Relaxed crystal structures

BaAs2P (C2/m), relaxed in r2SCAN+rVV10:
{"group": "C2/m", "cell": {"a": 11.794, "b": 7.95, "c": 4.952, "beta": 113.24}, "sites": [["Ba", "4i", 0.173, 0, 0.3244], ["As", "8j", 0.0922, 0.2627, 0.7281], ["P", "4i", 0.4064, 0, 1.0011]]}

Na2LiP (P63/mmc), relaxed in r2SCAN+rVV10:
{"group": "P6_3/mmc", "cell": {"a": 4.536, "c": 8.887}, "sites": [["Na", "4f", "1/3", "2/3", 0.5859], ["Li", "2b", 0, 0, 0.25], ["P", "2c", "1/3", "2/3", 0.25]]}

K2CuP (Cmcm), relaxed in r2SCANh:
{"group": "Cmcm", "cell": {"a": 9.841, "b": 7.397, "c": 5.721}, "sites": [["K", "8g", 0.1679, 0.356, 0.25], ["Cu", "4a", 0, 0, 0], ["P", "4c", 0, 0.7687, 0.25]]}

RbNa2P (Pmmn), relaxed in r2SCAN+rVV10:
{"group": "Pmmn", "origin": 2, "cell": {"a": 4.936, "b": 6.694, "c": 7.103}, "sites": [["Rb", "2a", 0.25, 0.25, 0.071], ["Na", "4e", 0.25, 0.0299, 0.6117], ["P", "2b", 0.25, 0.75, 0.2989]]}

RbNa2P (Fm-3m), relaxed in r2SCAN+rVV10:
{"group": "Fm-3m", "cell": {"a": 7.296}, "sites": [["P", "4a", 0, 0, 0], ["Rb", "4b", 0.5, 0.5, 0.5], ["Na", "8c", 0.25, 0.25, 0.25]]}
